Relaxed crystal structures

Y7MoSi8O28 (P1), relaxed in r2SCAN:
{"group": "P1", "cell": {"a": 10.028, "b": 8.041, "c": 7.3, "alpha": 89.84, "beta": 108.9, "gamma": 90.24}, "sites": [["Mo", "1a", 0.1257, -0.0019, 0.2495], ["Y", "1a", 0.6134, 0.0066, 0.2508], ["Y", "1a", 0.1097, 0.4939, 0.2529], ["Y", "1a", 0.6163, 0.4894, 0.25], ["Y", "1a", 0.384, 0.994, 0.7417], ["Y", "1a", 0.8867, 0.9929, 0.7598], ["Y", "1a", 0.3843, 0.5079, 0.7517], ["Y", "1a", 0.889, 0.5068, 0.742], ["Si", "1a", 0.0754, 0.2485, 0.5692], ["Si", "1a", 0.5772, 0.2505, 0.5746], ["Si", "1a", 0.4206, 0.7467, 0.4222], ["Si", "1a", 0.9258, 0.7629, 0.4267], ["Si", "1a", 0.3519, 0.2455, 0.1343], ["Si", "1a", 0.8588, 0.2464, 0.1361], ["Si", "1a", 0.1461, 0.7524, 0.8722], ["Si", "1a", 0.6434, 0.7497, 0.8648], ["O", "1a", 0.2088, 0.2388, 0.1909], ["O", "1a", 0.7088, 0.2456, 0.1727], ["O", "1a", 0.2887, 0.7531, 0.8184], ["O", "1a", 0.7875, 0.7472, 0.8144], ["O", "1a", 0.4647, 0.2533, 0.6892], ["O", "1a", 0.9721, 0.2427, 0.6985], ["O", "1a", 0.0389, 0.7629, 0.3106], ["O", "1a", 0.5326, 0.747, 0.3071], ["O", "1a", 0.4934, 0.2424, 0.3361], ["O", "1a", 0.9807, 0.2855, 0.3441], ["O", "1a", 0.0088, 0.758, 0.6668], ["O", "1a", 0.5043, 0.7521, 0.6605], ["O", "1a", 0.1085, 0.5859, 0.9678], ["O", "1a", 0.6076, 0.5839, 0.9639], ["O", "1a", 0.1127, 0.918, 0.9743], ["O", "1a", 0.6097, 0.9162, 0.9638], ["O", "1a", 0.3867, 0.4153, 0.0398], ["O", "1a", 0.8882, 0.4043, 0.0177], ["O", "1a", 0.3866, 0.0844, 0.0272], ["O", "1a", 0.9104, 0.0743, 0.0658], ["O", "1a", 0.1587, 0.0774, 0.5615], ["O", "1a", 0.6664, 0.0808, 0.6035], ["O", "1a", 0.1692, 0.4165, 0.604], ["O", "1a", 0.6667, 0.4199, 0.5863], ["O", "1a", 0.3321, 0.9183, 0.4004], ["O", "1a", 0.8334, 0.928, 0.4137], ["O", "1a", 0.3316, 0.5774, 0.4066], ["O", "1a", 0.8373, 0.5907, 0.4011]]}

Y7MoSi8O28 (P1), relaxed in HSEsol:
{"group": "P1", "cell": {"a": 9.958, "b": 7.969, "c": 7.249, "alpha": 89.83, "beta": 108.96, "gamma": 90.24}, "sites": [["Mo", "1a", 0.1255, -0.0017, 0.25], ["Y", "1a", 0.613, 0.007, 0.2511], ["Y", "1a", 0.1094, 0.4936, 0.2531], ["Y", "1a", 0.6159, 0.4889, 0.2504], ["Y", "1a", 0.3843, 0.9936, 0.7413], ["Y", "1a", 0.8873, 0.9926, 0.76], ["Y", "1a", 0.3847, 0.5083, 0.7516], ["Y", "1a", 0.8895, 0.5073, 0.7414], ["Si", "1a", 0.0757, 0.2484, 0.5692], ["Si", "1a", 0.5777, 0.2504, 0.5751], ["Si", "1a", 0.4202, 0.7467, 0.4219], ["Si", "1a", 0.9257, 0.7635, 0.4266], ["Si", "1a", 0.3514, 0.2453, 0.134], ["Si", "1a", 0.8585, 0.2462, 0.1356], ["Si", "1a", 0.1465, 0.7524, 0.873], ["Si", "1a", 0.6437, 0.7498, 0.8653], ["O", "1a", 0.2083, 0.238, 0.1917], ["O", "1a", 0.7081, 0.2455, 0.1722], ["O", "1a", 0.2892, 0.7532, 0.8183], ["O", "1a", 0.788, 0.7471, 0.8145], ["O", "1a", 0.4647, 0.2532, 0.6895], ["O", "1a", 0.9725, 0.2425, 0.6992], ["O", "1a", 0.0392, 0.7634, 0.3106], ["O", "1a", 0.5326, 0.747, 0.3069], ["O", "1a", 0.494, 0.2424, 0.3358], ["O", "1a", 0.9803, 0.287, 0.344], ["O", "1a", 0.0083, 0.7583, 0.6675], ["O", "1a", 0.5037, 0.7521, 0.661], ["O", "1a", 0.1084, 0.5849, 0.9681], ["O", "1a", 0.6073, 0.5833, 0.9645], ["O", "1a", 0.1127, 0.9183, 0.9756], ["O", "1a", 0.6094, 0.9171, 0.964], ["O", "1a", 0.3867, 0.4158, 0.0396], ["O", "1a", 0.8886, 0.4046, 0.0169], ["O", "1a", 0.3868, 0.0836, 0.0269], ["O", "1a", 0.9116, 0.0734, 0.0668], ["O", "1a", 0.1586, 0.0765, 0.5594], ["O", "1a", 0.6668, 0.0798, 0.6034], ["O", "1a", 0.1697, 0.4171, 0.6036], ["O", "1a", 0.6672, 0.4206, 0.5861], ["O", "1a", 0.3314, 0.9188, 0.4004], ["O", "1a", 0.8332, 0.9294, 0.4144], ["O", "1a", 0.3313, 0.5764, 0.407], ["O", "1a", 0.8368, 0.5907, 0.4014]]}

Y7MoSi8O28 (P1), relaxed in r2SCAN:
{"group": "P1", "cell": {"a": 9.493, "b": 9.457, "c": 7.3, "alpha": 99.78, "beta": 99.96, "gamma": 116.04}, "sites": [["Mo", "1a", 0.1262, 0.1237, 0.25], ["Y", "1a", 0.611, 0.6186, 0.2508], ["Y", "1a", 0.872, 0.363, 0.2504], ["Y", "1a", 0.3626, 0.8545, 0.253], ["Y", "1a", 0.3859, 0.3781, 0.7414], ["Y", "1a", 0.891, 0.8856, 0.7608], ["Y", "1a", 0.6325, 0.1384, 0.7435], ["Y", "1a", 0.1332, 0.6422, 0.7498], ["Si", "1a", 0.9521, 0.2025, 0.569], ["Si", "1a", 0.4511, 0.7003, 0.5752], ["Si", "1a", 0.545, 0.2944, 0.4204], ["Si", "1a", 0.0468, 0.8066, 0.4286], ["Si", "1a", 0.2306, 0.4736, 0.1327], ["Si", "1a", 0.7343, 0.9831, 0.1388], ["Si", "1a", 0.2712, 0.022, 0.8729], ["Si", "1a", 0.7667, 0.5182, 0.8642], ["O", "1a", 0.0911, 0.3277, 0.1896], ["O", "1a", 0.5851, 0.8333, 0.1771], ["O", "1a", 0.4136, 0.1636, 0.8177], ["O", "1a", 0.9119, 0.6624, 0.8154], ["O", "1a", 0.338, 0.588, 0.6892], ["O", "1a", 0.8516, 0.097, 0.699], ["O", "1a", 0.1573, 0.9201, 0.3113], ["O", "1a", 0.6591, 0.4058, 0.3065], ["O", "1a", 0.3712, 0.6139, 0.336], ["O", "1a", 0.8382, 0.1269, 0.3446], ["O", "1a", 0.1299, 0.8876, 0.6687], ["O", "1a", 0.628, 0.3805, 0.6588], ["O", "1a", 0.3163, 0.9012, 0.9694], ["O", "1a", 0.814, 0.3994, 0.9628], ["O", "1a", 0.155, 0.072, 0.9752], ["O", "1a", 0.6494, 0.5673, 0.9625], ["O", "1a", 0.1785, 0.5915, 0.0366], ["O", "1a", 0.6856, 0.0909, 0.019], ["O", "1a", 0.3467, 0.4281, 0.0281], ["O", "1a", 0.8717, 0.9477, 0.0674], ["O", "1a", 0.119, 0.1955, 0.5613], ["O", "1a", 0.6268, 0.7092, 0.6028], ["O", "1a", 0.9669, 0.3824, 0.601], ["O", "1a", 0.4507, 0.8724, 0.5903], ["O", "1a", 0.372, 0.294, 0.3999], ["O", "1a", 0.8704, 0.7938, 0.4142], ["O", "1a", 0.536, 0.1191, 0.4038], ["O", "1a", 0.0489, 0.6337, 0.4044]]}

Y7TcSi8O28 (P1), relaxed in r2SCAN:
{"group": "P1", "cell": {"a": 9.992, "b": 8.031, "c": 7.377, "alpha": 88.84, "beta": 108.96, "gamma": 90.29}, "sites": [["Tc", "1a", 0.1213, -0.003, 0.2396], ["Y", "1a", 0.6163, 0.0066, 0.2536], ["Y", "1a", 0.1106, 0.4925, 0.2551], ["Y", "1a", 0.6145, 0.4914, 0.2482], ["Y", "1a", 0.3807, 0.9939, 0.7524], ["Y", "1a", 0.8922, 0.9932, 0.7524], ["Y", "1a", 0.3853, 0.5042, 0.7491], ["Y", "1a", 0.8844, 0.5087, 0.7465], ["Si", "1a", 0.0759, 0.2538, 0.5814], ["Si", "1a", 0.5772, 0.2493, 0.5736], ["Si", "1a", 0.4177, 0.7507, 0.4251], ["Si", "1a", 0.9264, 0.76, 0.4243], ["Si", "1a", 0.3532, 0.2418, 0.1359], ["Si", "1a", 0.8642, 0.2434, 0.1429], ["Si", "1a", 0.1458, 0.7451, 0.8649], ["Si", "1a", 0.6425, 0.7528, 0.8644], ["O", "1a", 0.2082, 0.2332, 0.1901], ["O", "1a", 0.7139, 0.245, 0.1792], ["O", "1a", 0.2908, 0.744, 0.817], ["O", "1a", 0.7869, 0.7514, 0.8135], ["O", "1a", 0.4649, 0.2493, 0.6881], ["O", "1a", 0.96, 0.255, 0.6919], ["O", "1a", 0.0393, 0.7672, 0.3073], ["O", "1a", 0.5295, 0.7507, 0.3099], ["O", "1a", 0.4934, 0.2446, 0.3372], ["O", "1a", 0.9918, 0.2677, 0.3481], ["O", "1a", 0.0084, 0.7429, 0.6602], ["O", "1a", 0.503, 0.7592, 0.6605], ["O", "1a", 0.1082, 0.5828, 0.9702], ["O", "1a", 0.6068, 0.5834, 0.961], ["O", "1a", 0.1114, 0.9143, 0.9526], ["O", "1a", 0.6115, 0.9149, 0.969], ["O", "1a", 0.3855, 0.4107, 0.036], ["O", "1a", 0.8924, 0.405, 0.0274], ["O", "1a", 0.3922, 0.079, 0.0398], ["O", "1a", 0.9153, 0.0737, 0.0645], ["O", "1a", 0.165, 0.0851, 0.622], ["O", "1a", 0.6686, 0.0808, 0.6011], ["O", "1a", 0.164, 0.4257, 0.6], ["O", "1a", 0.663, 0.4222, 0.5851], ["O", "1a", 0.3212, 0.919, 0.3995], ["O", "1a", 0.8378, 0.9282, 0.4159], ["O", "1a", 0.3321, 0.5784, 0.4103], ["O", "1a", 0.8352, 0.5901, 0.3908]]}

CaY6TcSi8O28 (P1), relaxed in r2SCAN:
{"group": "P1", "cell": {"a": 9.992, "b": 8.043, "c": 7.291, "alpha": 89.69, "beta": 108.88, "gamma": 90.29}, "sites": [["Tc", "1a", 0.1289, -0.002, 0.2497], ["Y", "1a", 0.6095, 0.0037, 0.2445], ["Y", "1a", 0.1064, 0.4967, 0.2545], ["Y", "1a", 0.6163, 0.4889, 0.2474], ["Ca", "1a", 0.3873, 0.9985, 0.7432], ["Y", "1a", 0.8817, 0.9907, 0.7617], ["Y", "1a", 0.3829, 0.5083, 0.7548], ["Y", "1a", 0.8925, 0.5048, 0.7374], ["Si", "1a", 0.0725, 0.2454, 0.5626], ["Si", "1a", 0.5792, 0.2532, 0.5775], ["Si", "1a", 0.4183, 0.7445, 0.421], ["Si", "1a", 0.9285, 0.7723, 0.4301], ["Si", "1a", 0.3527, 0.2409, 0.1378], ["Si", "1a", 0.8582, 0.2458, 0.1366], ["Si", "1a", 0.1497, 0.7526, 0.8776], ["Si", "1a", 0.6431, 0.7475, 0.8613], ["O", "1a", 0.2067, 0.2284, 0.1959], ["O", "1a", 0.7056, 0.2426, 0.1643], ["O", "1a", 0.2917, 0.7498, 0.8265], ["O", "1a", 0.788, 0.7407, 0.8088], ["O", "1a", 0.4687, 0.2647, 0.6926], ["O", "1a", 0.9779, 0.2328, 0.7032], ["O", "1a", 0.0427, 0.7765, 0.3111], ["O", "1a", 0.5312, 0.7435, 0.3063], ["O", "1a", 0.4937, 0.2433, 0.3394], ["O", "1a", 0.9716, 0.2982, 0.3455], ["O", "1a", 0.0127, 0.7649, 0.6703], ["O", "1a", 0.5036, 0.7524, 0.657], ["O", "1a", 0.1057, 0.5876, 0.9706], ["O", "1a", 0.6071, 0.5809, 0.9606], ["O", "1a", 0.1147, 0.9163, 0.9862], ["O", "1a", 0.6238, 0.9125, 0.9711], ["O", "1a", 0.3818, 0.4138, 0.0439], ["O", "1a", 0.8888, 0.3964, 0.0096], ["O", "1a", 0.3877, 0.0801, 0.0353], ["O", "1a", 0.9236, 0.0722, 0.0851], ["O", "1a", 0.1481, 0.0746, 0.5282], ["O", "1a", 0.6671, 0.082, 0.6086], ["O", "1a", 0.1681, 0.4117, 0.6034], ["O", "1a", 0.6738, 0.4182, 0.5797], ["O", "1a", 0.3236, 0.9142, 0.3807], ["O", "1a", 0.8346, 0.9347, 0.4197], ["O", "1a", 0.3268, 0.5771, 0.4067], ["O", "1a", 0.8433, 0.598, 0.3964]]}

Y7AlTcSi7O28 (P1), relaxed in r2SCAN:
{"group": "P1", "cell": {"a": 9.961, "b": 8.057, "c": 7.293, "alpha": 89.59, "beta": 109.13, "gamma": 90.35}, "sites": [["Tc", "1a", 0.1283, 0.0003, 0.2555], ["Y", "1a", 0.6115, 0.004, 0.2486], ["Y", "1a", 0.1005, 0.4976, 0.2642], ["Y", "1a", 0.6187, 0.4868, 0.2469], ["Y", "1a", 0.3875, 0.9945, 0.7383], ["Y", "1a", 0.8827, 0.9941, 0.7659], ["Y", "1a", 0.3774, 0.5096, 0.7502], ["Y", "1a", 0.8968, 0.4976, 0.7411], ["Al", "1a", 0.0761, 0.2458, 0.5781], ["Si", "1a", 0.5757, 0.2509, 0.5733], ["Si", "1a", 0.4193, 0.7416, 0.4168], ["Si", "1a", 0.9285, 0.7728, 0.4346], ["Si", "1a", 0.3495, 0.2431, 0.1326], ["Si", "1a", 0.8588, 0.2462, 0.139], ["Si", "1a", 0.1485, 0.754, 0.8825], ["Si", "1a", 0.6433, 0.7458, 0.8621], ["O", "1a", 0.2064, 0.2276, 0.1946], ["O", "1a", 0.7032, 0.2398, 0.1621], ["O", "1a", 0.2923, 0.7588, 0.8298], ["O", "1a", 0.7881, 0.7413, 0.8128], ["O", "1a", 0.4612, 0.2576, 0.6857], ["O", "1a", 0.968, 0.2342, 0.7193], ["O", "1a", 0.043, 0.779, 0.3163], ["O", "1a", 0.5333, 0.743, 0.3048], ["O", "1a", 0.4919, 0.2373, 0.334], ["O", "1a", 0.973, 0.2937, 0.3441], ["O", "1a", 0.0122, 0.7674, 0.6744], ["O", "1a", 0.5014, 0.7544, 0.6561], ["O", "1a", 0.1082, 0.5888, 0.9771], ["O", "1a", 0.6051, 0.5816, 0.9608], ["O", "1a", 0.1157, 0.9177, 0.991], ["O", "1a", 0.6128, 0.9125, 0.9638], ["O", "1a", 0.3821, 0.415, 0.0416], ["O", "1a", 0.8836, 0.4005, 0.012], ["O", "1a", 0.3832, 0.0857, 0.0197], ["O", "1a", 0.9212, 0.0704, 0.0862], ["O", "1a", 0.1637, 0.067, 0.5383], ["O", "1a", 0.6596, 0.077, 0.6083], ["O", "1a", 0.1625, 0.4368, 0.6062], ["O", "1a", 0.6688, 0.4168, 0.5794], ["O", "1a", 0.3282, 0.9144, 0.3837], ["O", "1a", 0.833, 0.9347, 0.4202], ["O", "1a", 0.3291, 0.5746, 0.4038], ["O", "1a", 0.8429, 0.5987, 0.3971]]}

CaY6TcSi8O28 (P1), relaxed in r2SCAN:
{"group": "P1", "cell": {"a": 10.029, "b": 8.02, "c": 7.419, "alpha": 90.08, "beta": 68.69, "gamma": 90.3}, "sites": [["Tc", "1a", -0.0001, 0.9949, 0.2508], ["Y", "1a", 0.4915, 0.0072, 0.2502], ["Y", "1a", 0.9897, 0.4942, 0.2528], ["Y", "1a", 0.4855, 0.4908, 0.2514], ["Ca", "1a", -0.0048, 0.9983, 0.7643], ["Y", "1a", 0.5152, 0.9917, 0.7465], ["Y", "1a", 0.0182, 0.5066, 0.7465], ["Y", "1a", 0.5079, 0.5061, 0.749], ["Si", "1a", 0.7917, 0.2516, 0.5667], ["Si", "1a", 0.2892, 0.2461, 0.5752], ["Si", "1a", 0.2077, 0.7545, 0.4282], ["Si", "1a", 0.7132, 0.7608, 0.4218], ["Si", "1a", 0.2836, 0.2367, 0.1361], ["Si", "1a", 0.7896, 0.2503, 0.1469], ["Si", "1a", 0.2081, 0.7568, 0.8701], ["Si", "1a", 0.712, 0.7456, 0.865], ["O", "1a", 0.1096, 0.2251, 0.1957], ["O", "1a", 0.6234, 0.2468, 0.1725], ["O", "1a", 0.3783, 0.7515, 0.8151], ["O", "1a", 0.8793, 0.7402, 0.8187], ["O", "1a", 0.1218, 0.2487, 0.6945], ["O", "1a", 0.6251, 0.247, 0.7051], ["O", "1a", 0.8873, 0.7672, 0.3074], ["O", "1a", 0.3779, 0.7524, 0.3127], ["O", "1a", 0.3235, 0.2443, 0.3362], ["O", "1a", 0.7997, 0.3075, 0.3523], ["O", "1a", 0.677, 0.7464, 0.6595], ["O", "1a", 0.1726, 0.7678, 0.6661], ["O", "1a", 0.1256, 0.5882, 0.9667], ["O", "1a", 0.6179, 0.5838, 0.9649], ["O", "1a", 0.1229, 0.9175, 0.9903], ["O", "1a", 0.6348, 0.9172, 0.9607], ["O", "1a", 0.3602, 0.4072, 0.0339], ["O", "1a", 0.8844, 0.4, 0.0204], ["O", "1a", 0.3726, 0.0747, 0.0355], ["O", "1a", 0.8765, 0.0737, 0.0986], ["O", "1a", 0.8741, 0.0725, 0.5341], ["O", "1a", 0.3734, 0.0804, 0.5928], ["O", "1a", 0.8796, 0.4084, 0.6014], ["O", "1a", 0.3714, 0.4187, 0.587], ["O", "1a", 0.1279, 0.9176, 0.3872], ["O", "1a", 0.6305, 0.9287, 0.4112], ["O", "1a", 0.1326, 0.5803, 0.4094], ["O", "1a", 0.6355, 0.5932, 0.3903]]}

SrY6TcSi8O28 (P1), relaxed in r2SCAN:
{"group": "P1", "cell": {"a": 10.083, "b": 8.057, "c": 7.476, "alpha": 90.19, "beta": 68.37, "gamma": 90.21}, "sites": [["Tc", "1a", -0.0008, 0.9929, 0.2541], ["Y", "1a", 0.4949, 0.0066, 0.2484], ["Y", "1a", 0.9959, 0.4936, 0.2518], ["Y", "1a", 0.4856, 0.4923, 0.2512], ["Sr", "1a", -0.0132, 1.0068, 0.7674], ["Y", "1a", 0.5152, 0.9918, 0.7452], ["Y", "1a", 0.0187, 0.5069, 0.748], ["Y", "1a", 0.5044, 0.5061, 0.7511], ["Si", "1a", 0.7897, 0.2541, 0.5659], ["Si", "1a", 0.2949, 0.2486, 0.5716], ["Si", "1a", 0.208, 0.7548, 0.4302], ["Si", "1a", 0.7126, 0.7598, 0.4208], ["Si", "1a", 0.2847, 0.2344, 0.1376], ["Si", "1a", 0.7891, 0.2545, 0.1554], ["Si", "1a", 0.208, 0.757, 0.8705], ["Si", "1a", 0.7093, 0.7416, 0.8625], ["O", "1a", 0.1108, 0.2224, 0.1997], ["O", "1a", 0.6247, 0.2482, 0.1761], ["O", "1a", 0.3778, 0.7525, 0.8145], ["O", "1a", 0.875, 0.73, 0.8184], ["O", "1a", 0.1296, 0.2588, 0.6938], ["O", "1a", 0.6238, 0.2484, 0.7053], ["O", "1a", 0.8869, 0.7654, 0.309], ["O", "1a", 0.3778, 0.7544, 0.3134], ["O", "1a", 0.3263, 0.2434, 0.3348], ["O", "1a", 0.7976, 0.3216, 0.3571], ["O", "1a", 0.6753, 0.7428, 0.658], ["O", "1a", 0.1733, 0.7652, 0.6672], ["O", "1a", 0.1265, 0.5886, 0.9666], ["O", "1a", 0.6128, 0.5835, 0.9641], ["O", "1a", 0.1234, 0.9158, 0.9939], ["O", "1a", 0.6376, 0.9163, 0.9564], ["O", "1a", 0.3581, 0.405, 0.0348], ["O", "1a", 0.8888, 0.3948, 0.0202], ["O", "1a", 0.375, 0.0738, 0.0362], ["O", "1a", 0.8716, 0.0758, 0.1185], ["O", "1a", 0.867, 0.0724, 0.5255], ["O", "1a", 0.376, 0.0821, 0.591], ["O", "1a", 0.8838, 0.3994, 0.6062], ["O", "1a", 0.3788, 0.419, 0.58], ["O", "1a", 0.1266, 0.9156, 0.3901], ["O", "1a", 0.6294, 0.9273, 0.4129], ["O", "1a", 0.134, 0.5808, 0.4107], ["O", "1a", 0.6342, 0.5964, 0.3851]]}

LaY6MoSi8O28 (P1), relaxed in r2SCAN:
{"group": "P1", "cell": {"a": 10.086, "b": 8.09, "c": 7.478, "alpha": 90.16, "beta": 68.58, "gamma": 90.23}, "sites": [["Mo", "1a", -0.0016, 0.9938, 0.2546], ["Y", "1a", 0.4933, 0.0073, 0.2485], ["Y", "1a", 0.9933, 0.4927, 0.2522], ["Y", "1a", 0.4865, 0.4915, 0.2509], ["La", "1a", 0.9958, 1.0022, 0.7628], ["Y", "1a", 0.5143, 0.9929, 0.745], ["Y", "1a", 0.0164, 0.508, 0.7476], ["Y", "1a", 0.507, 0.5069, 0.749], ["Si", "1a", 0.7884, 0.2544, 0.5692], ["Si", "1a", 0.2948, 0.2499, 0.5693], ["Si", "1a", 0.2102, 0.7519, 0.4285], ["Si", "1a", 0.7111, 0.7552, 0.4228], ["Si", "1a", 0.2861, 0.2397, 0.1348], ["Si", "1a", 0.7886, 0.2531, 0.1485], ["Si", "1a", 0.21, 0.7526, 0.8707], ["Si", "1a", 0.7076, 0.7444, 0.864], ["O", "1a", 0.1145, 0.2332, 0.1942], ["O", "1a", 0.622, 0.2497, 0.1791], ["O", "1a", 0.3793, 0.7514, 0.8154], ["O", "1a", 0.8755, 0.737, 0.8167], ["O", "1a", 0.1271, 0.257, 0.6885], ["O", "1a", 0.6208, 0.2509, 0.7001], ["O", "1a", 0.8827, 0.7555, 0.3103], ["O", "1a", 0.3794, 0.7524, 0.3121], ["O", "1a", 0.3271, 0.2456, 0.334], ["O", "1a", 0.8051, 0.3048, 0.3507], ["O", "1a", 0.6738, 0.7458, 0.6609], ["O", "1a", 0.1745, 0.7572, 0.6667], ["O", "1a", 0.1273, 0.5856, 0.9661], ["O", "1a", 0.6168, 0.5845, 0.9656], ["O", "1a", 0.1247, 0.9145, 0.9794], ["O", "1a", 0.6354, 0.9171, 0.9584], ["O", "1a", 0.3651, 0.4079, 0.0336], ["O", "1a", 0.8837, 0.4003, 0.02], ["O", "1a", 0.3752, 0.0778, 0.0349], ["O", "1a", 0.87, 0.0766, 0.0913], ["O", "1a", 0.8646, 0.0752, 0.5526], ["O", "1a", 0.3719, 0.0821, 0.5925], ["O", "1a", 0.8772, 0.4077, 0.6063], ["O", "1a", 0.3744, 0.4199, 0.5844], ["O", "1a", 0.129, 0.917, 0.4034], ["O", "1a", 0.6283, 0.9225, 0.4115], ["O", "1a", 0.1339, 0.5803, 0.4093], ["O", "1a", 0.6302, 0.5897, 0.3972]]}

Y6CdTcSi8O28 (P1), relaxed in r2SCAN:
{"group": "P1", "cell": {"a": 10.007, "b": 7.988, "c": 7.419, "alpha": 89.99, "beta": 68.72, "gamma": 90.5}, "sites": [["Tc", "1a", 0.0009, 0.9944, 0.2486], ["Y", "1a", 0.4909, 0.0069, 0.2507], ["Y", "1a", 0.9897, 0.4945, 0.2519], ["Y", "1a", 0.4846, 0.4905, 0.2529], ["Cd", "1a", -0.0137, 1.0031, 0.7677], ["Y", "1a", 0.5154, 0.9917, 0.7466], ["Y", "1a", 0.0192, 0.5063, 0.7454], ["Y", "1a", 0.5069, 0.5062, 0.75], ["Si", "1a", 0.7926, 0.2512, 0.5669], ["Si", "1a", 0.2859, 0.2411, 0.5772], ["Si", "1a", 0.2077, 0.7548, 0.4274], ["Si", "1a", 0.7132, 0.7601, 0.4231], ["Si", "1a", 0.2832, 0.2367, 0.1365], ["Si", "1a", 0.7897, 0.2496, 0.1448], ["Si", "1a", 0.2076, 0.7588, 0.8683], ["Si", "1a", 0.7129, 0.7481, 0.8657], ["O", "1a", 0.1093, 0.2256, 0.194], ["O", "1a", 0.6226, 0.2475, 0.1735], ["O", "1a", 0.3781, 0.7519, 0.8146], ["O", "1a", 0.8816, 0.7462, 0.8183], ["O", "1a", 0.1169, 0.2405, 0.6961], ["O", "1a", 0.6252, 0.2479, 0.7039], ["O", "1a", 0.8872, 0.7661, 0.3068], ["O", "1a", 0.3785, 0.7514, 0.3127], ["O", "1a", 0.3214, 0.2427, 0.3381], ["O", "1a", 0.8022, 0.3027, 0.3503], ["O", "1a", 0.6778, 0.7474, 0.6605], ["O", "1a", 0.1729, 0.7678, 0.6642], ["O", "1a", 0.125, 0.5891, 0.9658], ["O", "1a", 0.6201, 0.5842, 0.9659], ["O", "1a", 0.1237, 0.9196, 0.9901], ["O", "1a", 0.6341, 0.9187, 0.9615], ["O", "1a", 0.3602, 0.4089, 0.0365], ["O", "1a", 0.8835, 0.402, 0.0202], ["O", "1a", 0.3731, 0.0758, 0.0347], ["O", "1a", 0.8762, 0.0724, 0.0942], ["O", "1a", 0.8752, 0.0714, 0.5368], ["O", "1a", 0.3728, 0.0774, 0.5929], ["O", "1a", 0.8792, 0.4109, 0.6003], ["O", "1a", 0.3648, 0.4166, 0.593], ["O", "1a", 0.131, 0.9174, 0.3786], ["O", "1a", 0.631, 0.9283, 0.4108], ["O", "1a", 0.1326, 0.5793, 0.4094], ["O", "1a", 0.6342, 0.5909, 0.395]]}

Y6HfTcSi8O28 (P1), relaxed in r2SCAN:
{"group": "P1", "cell": {"a": 10.056, "b": 8.029, "c": 7.47, "alpha": 89.97, "beta": 68.65, "gamma": 90.44}, "sites": [["Hf", "1a", -0.0001, 0.9967, 0.2484], ["Y", "1a", 0.4907, 0.0068, 0.2509], ["Y", "1a", 0.9914, 0.4956, 0.2504], ["Y", "1a", 0.4855, 0.4912, 0.2539], ["Tc", "1a", 0.985, 1.0063, 0.7665], ["Y", "1a", 0.5131, 0.9922, 0.747], ["Y", "1a", 0.0164, 0.5071, 0.7452], ["Y", "1a", 0.5064, 0.5066, 0.7507], ["Si", "1a", 0.7901, 0.2538, 0.5674], ["Si", "1a", 0.2871, 0.2431, 0.5761], ["Si", "1a", 0.2097, 0.7514, 0.4275], ["Si", "1a", 0.7098, 0.7557, 0.4267], ["Si", "1a", 0.2861, 0.2419, 0.1368], ["Si", "1a", 0.7885, 0.2534, 0.1435], ["Si", "1a", 0.2089, 0.7538, 0.8646], ["Si", "1a", 0.7107, 0.7484, 0.8663], ["O", "1a", 0.1133, 0.232, 0.1939], ["O", "1a", 0.6213, 0.2489, 0.1777], ["O", "1a", 0.3788, 0.7507, 0.8111], ["O", "1a", 0.8793, 0.7471, 0.8173], ["O", "1a", 0.1183, 0.2438, 0.6933], ["O", "1a", 0.6226, 0.2494, 0.6992], ["O", "1a", 0.8824, 0.7616, 0.3111], ["O", "1a", 0.3801, 0.7502, 0.3144], ["O", "1a", 0.3228, 0.2439, 0.338], ["O", "1a", 0.8071, 0.3007, 0.3468], ["O", "1a", 0.6753, 0.7478, 0.6627], ["O", "1a", 0.1728, 0.7613, 0.6634], ["O", "1a", 0.1262, 0.5849, 0.9625], ["O", "1a", 0.6198, 0.5849, 0.967], ["O", "1a", 0.1263, 0.9109, 0.9901], ["O", "1a", 0.6313, 0.9181, 0.962], ["O", "1a", 0.3639, 0.4124, 0.0381], ["O", "1a", 0.8811, 0.4061, 0.0213], ["O", "1a", 0.3741, 0.0806, 0.0342], ["O", "1a", 0.8739, 0.0775, 0.0896], ["O", "1a", 0.8709, 0.0749, 0.5407], ["O", "1a", 0.372, 0.0784, 0.5925], ["O", "1a", 0.8762, 0.4124, 0.601], ["O", "1a", 0.3666, 0.4161, 0.5925], ["O", "1a", 0.1342, 0.9112, 0.3754], ["O", "1a", 0.6293, 0.9239, 0.4108], ["O", "1a", 0.1335, 0.5776, 0.4087], ["O", "1a", 0.6308, 0.587, 0.4015]]}
